Relaxed crystal structures

SrSc3S4 (R-3m), relaxed in r2SCAN:
{"group": "R-3m", "cell": {"a": 3.799, "c": 37.663}, "sites": [["Sr", "3a", 0, 0, 0], ["Sc", "3b", 0, 0, 0.5], ["Sc", "6c", 0, 0, 0.2434], ["S", "6c", 0, 0, 0.128], ["S", "6c", 0, 0, 0.3841]]}

BaSc3S4 (R-3m), relaxed in r2SCAN:
{"group": "R-3m", "cell": {"a": 3.803, "c": 39.229}, "sites": [["Ba", "3a", 0, 0, 0], ["Sc", "3b", 0, 0, 0.5], ["Sc", "6c", 0, 0, 0.2415], ["S", "6c", 0, 0, 0.1294], ["S", "6c", 0, 0, 0.3891]]}

BaSc3S4 (I4/mmm), no spin, relaxed in r2SCAN:
{"group": "I4/mmm", "cell": {"a": 5.609, "c": 10.919}, "sites": [["Ba", "2a", 0, 0, 0], ["Sc", "2b", 0, 0, 0.5], ["Sc", "4d", 0, 0.5, 0.25], ["S", "4c", 0, 0.5, 0], ["S", "4e", 0, 0, 0.2683]]}

BaSc31S32 (P4/mmm), relaxed in r2SCAN:
{"group": "P4/mmm", "cell": {"a": 7.428, "c": 20.987}, "sites": [["Ba", "1a", 0, 0, 0], ["Sc", "1c", 0.5, 0.5, 0], ["Sc", "2f", 0, 0.5, 0], ["S", "4j", 0.2666, 0.2666, 0], ["Sc", "8r", 0.2563, 0.2563, 0.1281], ["S", "2g", 0, 0, 0.1374], ["S", "2h", 0.5, 0.5, 0.1265], ["S", "4i", 0, 0.5, 0.1256], ["Sc", "2g", 0, 0, 0.2575], ["Sc", "2h", 0.5, 0.5, 0.2507], ["Sc", "4i", 0, 0.5, 0.2508], ["S", "8r", 0.2504, 0.2504, 0.252], ["Sc", "8r", 0.2479, 0.2479, 0.376], ["S", "2g", 0, 0, 0.3782], ["S", "2h", 0.5, 0.5, 0.3757], ["S", "4i", 0, 0.5, 0.3755], ["Sc", "1b", 0, 0, 0.5], ["Sc", "1d", 0.5, 0.5, 0.5], ["Sc", "2e", 0, 0.5, 0.5], ["S", "4k", 0.2507, 0.2507, 0.5]]}

SrSc5As5S (P4/mmm), relaxed in r2SCAN:
{"group": "P4/mmm", "cell": {"a": 3.934, "c": 16.827}, "sites": [["Sr", "1a", 0, 0, 0], ["S", "1c", 0.5, 0.5, 0], ["As", "2g", 0, 0, 0.1783], ["Sc", "2h", 0.5, 0.5, 0.1751], ["Sc", "2g", 0, 0, 0.3388], ["As", "2h", 0.5, 0.5, 0.3374], ["As", "1b", 0, 0, 0.5], ["Sc", "1d", 0.5, 0.5, 0.5]]}

BaSc12S14 (P4/mmm), relaxed in r2SCAN:
{"group": "P4/mmm", "cell": {"a": 5.185, "c": 19.566}, "sites": [["Ba", "1a", 0, 0, 0], ["S", "4i", 0, 0.5, 0.0979], ["Sc", "2h", 0.5, 0.5, 0.1075], ["Sc", "4i", 0, 0.5, 0.2284], ["S", "2g", 0, 0, 0.2368], ["S", "2h", 0.5, 0.5, 0.2328], ["S", "4i", 0, 0.5, 0.3656], ["Sc", "2g", 0, 0, 0.3709], ["Sc", "2h", 0.5, 0.5, 0.3627], ["Sc", "2e", 0, 0.5, 0.5], ["S", "1b", 0, 0, 0.5], ["S", "1d", 0.5, 0.5, 0.5]]}

BaSc24S25 (I4/m), relaxed in r2SCAN:
{"group": "I4/m", "cell": {"a": 8.316, "c": 26.27}, "sites": [["Ba", "2a", 0, 0, 0], ["Sc", "8h", 0.2096, 0.3911, 0], ["S", "2b", 0, 0, 0.5], ["S", "8h", 0.3275, 0.1029, 0], ["S", "4e", 0, 0, 0.1094], ["S", "16i", 0.2011, 0.3968, 0.1002], ["Sc", "4e", 0, 0, 0.4005], ["Sc", "16i", 0.3055, 0.1009, 0.1016], ["Sc", "4e", 0, 0, 0.2049], ["Sc", "16i", 0.1997, 0.3994, 0.1997], ["S", "4e", 0, 0, 0.3022], ["S", "16i", 0.3007, 0.1001, 0.2009]]}

BaSc31Se32 (P4/mmm), relaxed in r2SCAN:
{"group": "P4/mmm", "cell": {"a": 7.777, "c": 22.004}, "sites": [["Ba", "1a", 0, 0, 0], ["Sc", "1c", 0.5, 0.5, 0], ["Sc", "2f", 0, 0.5, 0], ["Se", "4j", 0.2658, 0.2658, 0], ["Sc", "8r", 0.2543, 0.2543, 0.128], ["Se", "2g", 0, 0, 0.1366], ["Se", "2h", 0.5, 0.5, 0.1261], ["Se", "4i", 0, 0.5, 0.125], ["Sc", "2g", 0, 0, 0.2569], ["Sc", "2h", 0.5, 0.5, 0.25], ["Sc", "4i", 0, 0.5, 0.2491], ["Se", "8r", 0.2503, 0.2503, 0.2522], ["Sc", "8r", 0.2492, 0.2492, 0.3765], ["Se", "2g", 0, 0, 0.3781], ["Se", "2h", 0.5, 0.5, 0.3754], ["Se", "4i", 0, 0.5, 0.3749], ["Sc", "1b", 0, 0, 0.5], ["Sc", "1d", 0.5, 0.5, 0.5], ["Sc", "2e", 0, 0.5, 0.5], ["Se", "4k", 0.2505, 0.2505, 0.5]]}

BaY2Sc29S32 (P4/mmm), relaxed in r2SCAN:
{"group": "P4/mmm", "cell": {"a": 7.465, "c": 21.069}, "sites": [["Ba", "1a", 0, 0, 0], ["Sc", "1c", 0.5, 0.5, 0], ["Y", "2f", 0, 0.5, 0], ["S", "4j", 0.2671, 0.2671, 0], ["Sc", "8r", 0.2567, 0.2567, 0.13], ["S", "2g", 0, 0, 0.1379], ["S", "2h", 0.5, 0.5, 0.127], ["S", "4i", 0, 0.5, 0.1299], ["Sc", "2g", 0, 0, 0.2579], ["Sc", "2h", 0.5, 0.5, 0.2512], ["Sc", "4i", 0, 0.5, 0.2531], ["S", "8r", 0.2505, 0.2505, 0.2533], ["Sc", "8r", 0.2475, 0.2475, 0.3767], ["S", "2g", 0, 0, 0.3784], ["S", "2h", 0.5, 0.5, 0.3761], ["S", "4i", 0, 0.5, 0.3766], ["Sc", "1b", 0, 0, 0.5], ["Sc", "1d", 0.5, 0.5, 0.5], ["Sc", "2e", 0, 0.5, 0.5], ["S", "4k", 0.2508, 0.2508, 0.5]]}

BaSc31S32 (P4mm), relaxed in r2SCAN:
{"group": "P4mm", "cell": {"a": 7.427, "c": 20.987}, "sites": [["Ba", "1a", 0, 0, 0.0236], ["Sc", "1b", 0.5, 0.5, 1.0197], ["Sc", "2c", 0.5, 0, 1.0243], ["S", "4d", 0.2668, 0.2668, 0.0245], ["Sc", "4d", 0.2526, 0.2526, 0.1523], ["S", "1a", 0, 0, 0.1609], ["S", "1b", 0.5, 0.5, 0.1505], ["S", "2c", 0.5, 0, 0.1497], ["Sc", "1a", 0, 0, 0.2805], ["Sc", "1b", 0.5, 0.5, 0.2767], ["Sc", "2c", 0.5, 0, 0.2742], ["S", "4d", 0.2504, 0.2504, 0.2761], ["Sc", "4d", 0.2516, 0.2516, 0.4], ["S", "1a", 0, 0, 0.4022], ["S", "1b", 0.5, 0.5, 0.3999], ["S", "2c", 0.5, 0, 0.3996], ["Sc", "1a", 0, 0, 0.525], ["Sc", "1b", 0.5, 0.5, 0.523], ["Sc", "2c", 0.5, 0, 0.5249], ["S", "4d", 0.2505, 0.2505, 0.5238], ["Sc", "4d", 0.2468, 0.2468, 0.6475], ["S", "1a", 0, 0, 0.6462], ["S", "1b", 0.5, 0.5, 0.6484], ["S", "2c", 0.5, 0, 0.6487], ["Sc", "1a", 0, 0, 0.7666], ["Sc", "1b", 0.5, 0.5, 0.7744], ["Sc", "2c", 0.5, 0, 0.773], ["S", "4d", 0.2504, 0.2504, 0.772], ["Sc", "4d", 0.2567, 0.2567, 0.8967], ["S", "1a", 0, 0, 0.8865], ["S", "1b", 0.5, 0.5, 0.8967], ["S", "2c", 0.5, 0, 0.8984]]}

BaSc31S32 (Pm), relaxed in r2SCAN:
{"group": "Pm", "cell": {"a": 7.357, "b": 7.349, "c": 22.538, "beta": 90.43}, "sites": [["Ba", "1a", 0.0068, 0, -0.019], ["Sc", "1a", 0.51, 0, -0.022], ["Sc", "1b", 0.008, 0.5, -0.0217], ["S", "2c", 0.2863, 0.2781, 0.9737], ["S", "2c", 0.7295, 0.2792, -0.0223], ["Sc", "2c", 0.2658, 0.2381, 0.0837], ["Sc", "2c", 0.7559, 0.2531, 0.0881], ["S", "1a", 0.0075, 0, 0.1176], ["S", "1a", 0.5152, 0, 0.0998], ["S", "1b", 1.0152, 0.5, 0.0967], ["S", "1b", 0.5064, 0.5, 0.1174], ["Sc", "1b", 0.2263, 0.5, 0.1858], ["Sc", "1a", -0.0039, 0, 0.2825], ["Sc", "1a", 0.4906, 0, 0.2853], ["Sc", "1b", 0.9755, 0.5, 0.2898], ["Sc", "1b", 0.5078, 0.5, 0.2883], ["S", "2c", 0.243, 0.2591, 0.2705], ["S", "2c", 0.7419, 0.2454, 0.2717], ["Sc", "2c", 0.2454, 0.2487, 0.3897], ["Sc", "2c", 0.7446, 0.2461, 0.3917], ["S", "1a", -0.0042, 0, 0.3939], ["S", "1a", 0.4944, 0, 0.3956], ["S", "1b", -0.0049, 0.5, 0.3991], ["S", "1b", 0.4955, 0.5, 0.3979], ["Sc", "1a", -0.0035, 0, 0.5083], ["Sc", "1a", 0.4991, 0, 0.5095], ["Sc", "1b", -0.0033, 0.5, 0.513], ["Sc", "1b", 0.4984, 0.5, 0.5116], ["S", "2c", 0.2476, 0.2495, 0.5094], ["S", "2c", 0.7476, 0.2498, 0.51], ["Sc", "2c", 0.2492, 0.2527, 0.6277], ["Sc", "2c", 0.7505, 0.2528, 0.6275], ["S", "1a", -0.0003, 0, 0.6233], ["S", "1a", 0.5, 0, 0.6253], ["S", "1b", -0.0003, 0.5, 0.6262], ["S", "1b", 0.5, 0.5, 0.625], ["Sc", "1a", 0.0031, 0, 0.737], ["Sc", "1a", 0.501, 0, 0.74], ["Sc", "1b", 0.0033, 0.5, 0.7392], ["Sc", "1b", 0.5013, 0.5, 0.7383], ["S", "2c", 0.2524, 0.2499, 0.7436], ["S", "2c", 0.7521, 0.2498, 0.7442], ["Sc", "2c", 0.2593, 0.2536, 0.8616], ["Sc", "2c", 0.7493, 0.2539, 0.8643], ["S", "1a", 0.0036, 0, 0.8511], ["S", "1a", 0.505, 0, 0.8588], ["S", "1b", 0.0039, 0.5, 0.8588], ["S", "1b", 0.5048, 0.5, 0.8542]]}

BaSc15S16 (R-3m), no spin, relaxed in r2SCAN:
{"group": "R-3m", "cell": {"a": 3.709, "c": 147.781}, "sites": [["Ba", "3a", 0, 0, 0], ["S", "6c", 0, 0, 0.0352], ["Sc", "6c", 0, 0, 0.0655], ["S", "6c", 0, 0, 0.0959], ["Sc", "6c", 0, 0, 0.1261], ["S", "6c", 0, 0, 0.1566], ["Sc", "6c", 0, 0, 0.1869], ["S", "6c", 0, 0, 0.2172], ["Sc", "6c", 0, 0, 0.2476], ["S", "6c", 0, 0, 0.2779], ["Sc", "6c", 0, 0, 0.3085], ["S", "6c", 0, 0, 0.3485], ["Sc", "6c", 0, 0, 0.3786], ["S", "6c", 0, 0, 0.4089], ["Sc", "6c", 0, 0, 0.4394], ["S", "6c", 0, 0, 0.4697], ["Sc", "3b", 0, 0, 0.5]]}
